Relaxed structures: Pm-3m Ca3SnO(110) on F-43m GaSb(110)

3 cells of Ca3SnO(110) on 4 of GaSb(110), with [1-11] along [1-10]; the film is strained by +3.7% and +3.7% in the plane and −1.4% along its normal. The learned potential PET-MAD placed the film on the substrate, for up to three pairs of terminations. DFT then relaxed up to 6 Å on each side of the interface, with the rest of the substrate held and the rest of the film rigid, and the same atoms of each slab alone.

The interface (63 Ca, 44 Ga, 21 O, 44 Sb and 21 Sn atoms), relaxed in r2SCAN+rVV10:
193
Lattice="8.6404 0 0 0 12.2194 0 0 0 60.48" pbc="T T F"
Sb 2.155 1.736 7.027
Sb 6.475 1.736 7.027
Sb 2.155 7.846 7.027
Sb 6.475 7.846 7.027
Ga 4.313 0.458 7.807
Ga 8.633 0.458 7.807
Ga 4.313 6.568 7.807
Ga 8.633 6.568 7.807
Ga 2.165 3.026 9.364
Ga 6.485 3.026 9.364
Ga 2.165 9.136 9.364
Ga 6.485 9.136 9.364
Sb 0.003 4.568 9.492
Sb 4.323 4.568 9.492
Sb 0.003 10.677 9.492
Sb 4.323 10.677 9.492
Ga 0.003 0.015 11.635
Ga 4.323 0.015 11.635
Sb 2.163 1.552 11.599
Sb 6.483 1.552 11.599
Ga 0.003 6.124 11.635
Ga 4.323 6.124 11.635
Sb 2.163 7.662 11.599
Sb 6.483 7.662 11.599
Ga 2.16 3.055 13.781
Ga 6.48 3.055 13.781
Sb 0 4.582 13.781
Sb 4.32 4.582 13.781
Ga 2.16 9.165 13.781
Ga 6.48 9.165 13.781
Sb 0 10.692 13.781
Sb 4.32 10.692 13.781
Ga 0 0 15.941
Ga 4.32 0 15.941
Sb 2.16 1.527 15.941
Sb 6.48 1.527 15.941
Ga 0 6.11 15.941
Ga 4.32 6.11 15.941
Sb 2.16 7.637 15.941
Sb 6.48 7.637 15.941
Ga 2.16 3.055 18.101
Ga 6.48 3.055 18.101
Sb 0 4.582 18.101
Sb 4.32 4.582 18.101
Ga 2.16 9.165 18.101
Ga 6.48 9.165 18.101
Sb 0 10.692 18.101
Sb 4.32 10.692 18.101
Ga 0 0 20.261
Ga 4.32 0 20.261
Sb 2.16 1.527 20.261
Sb 6.48 1.527 20.261
Ga 0 6.11 20.261
Ga 4.32 6.11 20.261
Sb 2.16 7.637 20.261
Sb 6.48 7.637 20.261
Ga 2.16 3.055 22.421
Ga 6.48 3.055 22.421
Sb 0 4.582 22.421
Sb 4.32 4.582 22.421
Ga 2.16 9.165 22.421
Ga 6.48 9.165 22.421
Sb 0 10.692 22.421
Sb 4.32 10.692 22.421
Ga 8.62 6.164 24.541
Sb 2.181 7.654 24.536
Sb 6.5 1.434 24.552
Sb 2.166 1.506 24.564
Sb 6.453 7.681 24.616
Ga 0.028 12.168 24.643
Ga 4.316 12.199 24.574
Ga 4.338 6.059 24.665
Ga 2.18 3.125 26.624
Sb 8.543 4.522 26.602
Ga 6.356 2.981 26.665
Ga 2.059 9.208 26.685
Ga 6.506 9.2 26.809
Sb 4.289 10.721 26.816
Sb 4.322 4.647 26.947
Sb 8.635 10.812 26.961
Sb 2.195 7.076 28.182
Ga 4.337 0.604 28.455
Sb 2.123 1.899 29.002
Ga 8.585 5.644 28.978
Sb 6.471 7.811 29.071
Sb 6.748 1.616 29.224
Ga 0.45 12.053 29.447
Ca 5.591 4.763 29.929
Ga 3.955 7.569 30.012
Ca 6.206 10.854 30.198
Ca 0.624 7.828 30.801
Ca 1.072 4.012 31.461
Ca 3.471 0.749 31.819
Sn 0.543 10.842 31.917
Sn 6.521 2.518 32.038
O 5.157 10.614 32.126
Sn 3.547 6.461 32.28
Ca 6.354 8.481 32.341
O 2.235 2.451 32.443
O 7.947 6.925 32.388
Ca 3.494 9.771 33.444
Ca 6.712 5.459 33.588
Ca 0.716 1.48 33.709
Ca 3.635 3.536 33.744
Ca 6.413 11.715 33.665
Ca 0.773 7.402 33.942
Sn 3.641 0.461 35.398
O 7.942 0.491 35.437
O 5.159 4.522 35.415
Ca 3.795 6.658 35.438
O 2.188 8.667 35.399
Ca 0.74 10.672 35.415
Ca 6.524 2.495 35.485
Sn 0.774 4.515 35.45
Sn 6.549 8.664 35.503
Ca 0.788 1.51 37.082
Ca 3.668 3.547 37.082
Ca 6.548 5.584 37.082
Ca 0.788 7.62 37.082
Ca 3.668 9.657 37.082
Ca 6.548 11.693 37.082
Ca 3.668 0.492 38.759
O 2.228 2.529 38.759
Sn 6.548 2.529 38.759
Ca 0.788 4.565 38.759
Sn 3.668 6.602 38.759
O 7.988 6.602 38.759
Ca 6.548 8.638 38.759
Sn 0.788 10.675 38.759
O 5.108 10.675 38.759
Ca 0.788 1.51 40.435
Ca 3.668 3.547 40.435
Ca 6.548 5.584 40.435
Ca 0.788 7.62 40.435
Ca 3.668 9.657 40.435
Ca 6.548 11.693 40.435
Sn 3.668 0.492 42.112
O 7.988 0.492 42.112
Ca 6.548 2.529 42.112
Sn 0.788 4.565 42.112
O 5.108 4.565 42.112
Ca 3.668 6.602 42.112
O 2.228 8.638 42.112
Sn 6.548 8.638 42.112
Ca 0.788 10.675 42.112
Ca 0.788 1.51 43.789
Ca 3.668 3.547 43.789
Ca 6.548 5.584 43.789
Ca 0.788 7.62 43.789
Ca 3.668 9.657 43.789
Ca 6.548 11.693 43.789
Ca 3.668 0.492 45.465
O 2.228 2.529 45.465
Sn 6.548 2.529 45.465
Ca 0.788 4.565 45.465
Sn 3.668 6.602 45.465
O 7.988 6.602 45.465
Ca 6.548 8.638 45.465
Sn 0.788 10.675 45.465
O 5.108 10.675 45.465
Ca 0.788 1.51 47.142
Ca 3.668 3.547 47.142
Ca 6.548 5.584 47.142
Ca 0.788 7.62 47.142
Ca 3.668 9.657 47.142
Ca 6.548 11.693 47.142
Sn 3.632 0.47 48.782
O 7.988 0.491 48.774
Ca 6.594 2.559 48.805
Sn 0.752 4.543 48.782
O 5.107 4.564 48.774
Ca 3.714 6.632 48.805
O 2.227 8.637 48.774
Sn 6.512 8.616 48.782
Ca 0.834 10.705 48.805
Ca 3.604 3.5 50.317
Ca 0.724 7.573 50.317
Ca 6.484 11.646 50.317
Ca 0.699 1.445 50.752
Ca 6.46 5.518 50.752
Ca 3.579 9.591 50.752
Ca 3.657 0.48 52.101
Sn 6.459 2.466 52.123
O 2.415 2.668 52.115
Ca 0.777 4.553 52.101
Sn 3.579 6.539 52.123
O 8.175 6.741 52.115
Ca 6.537 8.626 52.101
Sn 0.699 10.612 52.123
O 5.295 10.814 52.115
Ca 3.926 3.73 53.461
Ca 1.046 7.803 53.461
Ca 6.806 11.876 53.461

The strained slab of Pm-3m Ca3SnO(110) alone (63 Ca, 21 O and 21 Sn atoms), relaxed in r2SCAN+rVV10:
105
Lattice="8.6404 0 0 0 12.2194 0 0 0 35.84" pbc="T T F"
Ca 3.908 3.709 6.575
Ca 1.029 7.783 6.575
Ca 6.792 11.857 6.574
Ca 3.651 0.456 7.939
Sn 6.455 2.455 7.907
O 2.408 2.66 7.923
Ca 0.769 4.535 7.94
Sn 3.575 6.528 7.907
O 8.17 6.732 7.923
Ca 6.526 8.608 7.938
Sn 0.696 10.601 7.908
O 5.291 10.806 7.922
Ca 0.702 1.439 9.281
Ca 6.46 5.511 9.284
Ca 3.578 9.582 9.289
Ca 3.59 3.479 9.711
Ca 0.707 7.555 9.711
Ca 6.47 11.626 9.711
Sn 3.613 0.443 11.226
O 7.968 0.467 11.247
Ca 6.571 2.533 11.227
Sn 0.733 4.517 11.226
O 5.088 4.54 11.246
Ca 3.689 6.605 11.227
O 2.209 8.614 11.245
Sn 6.492 8.59 11.226
Ca 0.809 10.681 11.228
Ca 0.778 1.492 12.89
Ca 3.658 3.528 12.89
Ca 6.538 5.565 12.89
Ca 0.778 7.601 12.89
Ca 3.658 9.638 12.89
Ca 6.538 11.675 12.89
Ca 3.658 0.473 14.567
O 2.218 2.51 14.567
Sn 6.538 2.51 14.567
Ca 0.778 4.547 14.567
Sn 3.658 6.583 14.567
O 7.978 6.583 14.567
Ca 6.538 8.62 14.567
Sn 0.778 10.656 14.567
O 5.098 10.656 14.567
Ca 0.778 1.492 16.244
Ca 3.658 3.528 16.244
Ca 6.538 5.565 16.244
Ca 0.778 7.601 16.244
Ca 3.658 9.638 16.244
Ca 6.538 11.675 16.244
Sn 3.658 0.473 17.92
O 7.978 0.473 17.92
Ca 6.538 2.51 17.92
Sn 0.778 4.547 17.92
O 5.098 4.547 17.92
Ca 3.658 6.583 17.92
O 2.218 8.62 17.92
Sn 6.538 8.62 17.92
Ca 0.778 10.656 17.92
Ca 0.778 1.492 19.597
Ca 3.658 3.528 19.597
Ca 6.538 5.565 19.597
Ca 0.778 7.601 19.597
Ca 3.658 9.638 19.597
Ca 6.538 11.675 19.597
Ca 3.658 0.473 21.274
O 2.218 2.51 21.274
Sn 6.538 2.51 21.274
Ca 0.778 4.547 21.274
Sn 3.658 6.583 21.274
O 7.978 6.583 21.274
Ca 6.538 8.62 21.274
Sn 0.778 10.656 21.274
O 5.098 10.656 21.274
Ca 0.778 1.492 22.95
Ca 3.658 3.528 22.95
Ca 6.538 5.565 22.95
Ca 0.778 7.601 22.95
Ca 3.658 9.638 22.95
Ca 6.538 11.675 22.95
Sn 3.621 0.451 24.59
O 7.977 0.472 24.582
Ca 6.584 2.54 24.614
Sn 0.741 4.524 24.59
O 5.097 4.545 24.582
Ca 3.704 6.613 24.614
O 2.217 8.619 24.582
Sn 6.502 8.598 24.59
Ca 0.823 10.686 24.614
Ca 3.594 3.481 26.126
Ca 0.714 7.554 26.126
Ca 6.474 11.628 26.126
Ca 0.689 1.426 26.56
Ca 6.449 5.499 26.56
Ca 3.569 9.573 26.56
Ca 3.647 0.461 27.909
Sn 6.449 2.447 27.931
O 2.405 2.649 27.924
Ca 0.767 4.534 27.909
Sn 3.568 6.52 27.931
O 8.165 6.722 27.924
Ca 6.527 8.607 27.909
Sn 0.688 10.594 27.931
O 5.285 10.795 27.924
Ca 3.916 3.711 29.27
Ca 1.036 7.784 29.27
Ca 6.796 11.857 29.27
